Relaxed surfaces of BaSrO2 (R-3m)

Miller indices refer to the conventional cell with roughly a = 3.8 Å, c = 18.5 Å. A slab's termination, or an adsorbate's site, needn't be the most stable one. Unless it was free, the lattice is the bulk crystal's, which may come from another functional.

A (10-14) slab (6 Ba, 12 O and 6 Sr atoms), relaxed in r2SCAN:
24
Lattice="3.7756 0 0 0 7.5851 0 0 0 29.2901" pbc="T T F"
Ba 1.888 1.906 7.878
O 0 3.919 8.063
Sr 1.888 5.756 8.085
O 0 7.556 8.109
Sr 0 0.055 10.619
O 1.888 1.848 10.569
Ba 0 3.796 10.633
O 1.888 5.82 10.564
O 0 0.111 13.263
Sr 1.888 1.916 13.327
Ba 1.888 5.712 13.289
O 0 3.727 13.403
O 1.888 1.979 15.887
Sr 0 3.79 15.963
O 1.888 5.595 16.027
Ba 0 7.579 16.002
Ba 1.888 1.91 18.657
O 0 3.858 18.721
Sr 1.888 5.651 18.671
O 0 7.471 18.726
O 1.888 1.787 21.227
O 1.888 5.735 21.181
Sr 0 7.535 21.205
Ba 0 3.8 21.412

A (10-17) slab (14 Ba, 28 O and 14 Sr atoms), relaxed in r2SCAN:
56
Lattice="7.5511 0 0 -1.8878 9.8354 0 0 0 30.2446" pbc="T T F"
Ba 5.663 9.235 7.893
O -0.203 7.728 8.656
O 3.985 7.727 8.663
Sr 1.894 6.349 8.984
Sr 5.671 6.013 9.169
O 3.744 4.37 9.548
O 0.034 4.358 9.585
Ba 1.915 2.547 9.901
Ba 5.62 2.462 9.958
O -0.009 0.55 10.196
O 3.794 0.717 10.705
Sr 3.741 8.742 10.947
Sr 0.055 8.774 10.934
O 1.893 7.003 11.376
O 5.654 6.903 11.522
Ba 0.033 5.068 12.054
Ba 3.746 5.06 12.055
O 1.863 3.123 12.547
O 5.685 3.148 12.51
Sr 0.005 1.429 13.073
Sr 3.765 1.416 13.061
O -0.028 9.484 13.477
O 3.801 9.484 13.529
Ba 1.885 7.623 14.074
Ba 5.669 7.621 14.061
O 3.751 5.685 14.699
O 0.022 5.71 14.775
Sr 1.89 3.952 15.141
Sr 5.662 3.967 15.103
O -0.022 2.209 15.469
O 3.801 2.234 15.545
Ba 1.882 0.298 16.184
Ba 5.666 0.296 16.171
O 1.862 8.271 16.716
O 5.691 8.27 16.767
Sr -0.005 6.49 17.171
Sr 3.786 6.503 17.184
O 1.866 4.771 17.734
O 5.688 4.796 17.697
Ba -0.033 2.852 18.191
Ba 3.805 2.859 18.19
O 1.897 1.016 18.722
O 5.659 0.916 18.869
Sr 1.922 9.013 19.297
Sr 5.609 8.98 19.31
O 3.757 7.203 19.54
O 0.009 7.369 20.049
Ba 5.636 5.372 20.343
Ba 1.931 5.457 20.287
O 3.807 3.55 20.697
O -0.034 3.561 20.66
Sr 1.88 1.906 21.076
Sr 5.658 1.57 21.261
O 0.203 0.191 21.588
O 3.566 0.192 21.582
Ba 0 8.52 22.351
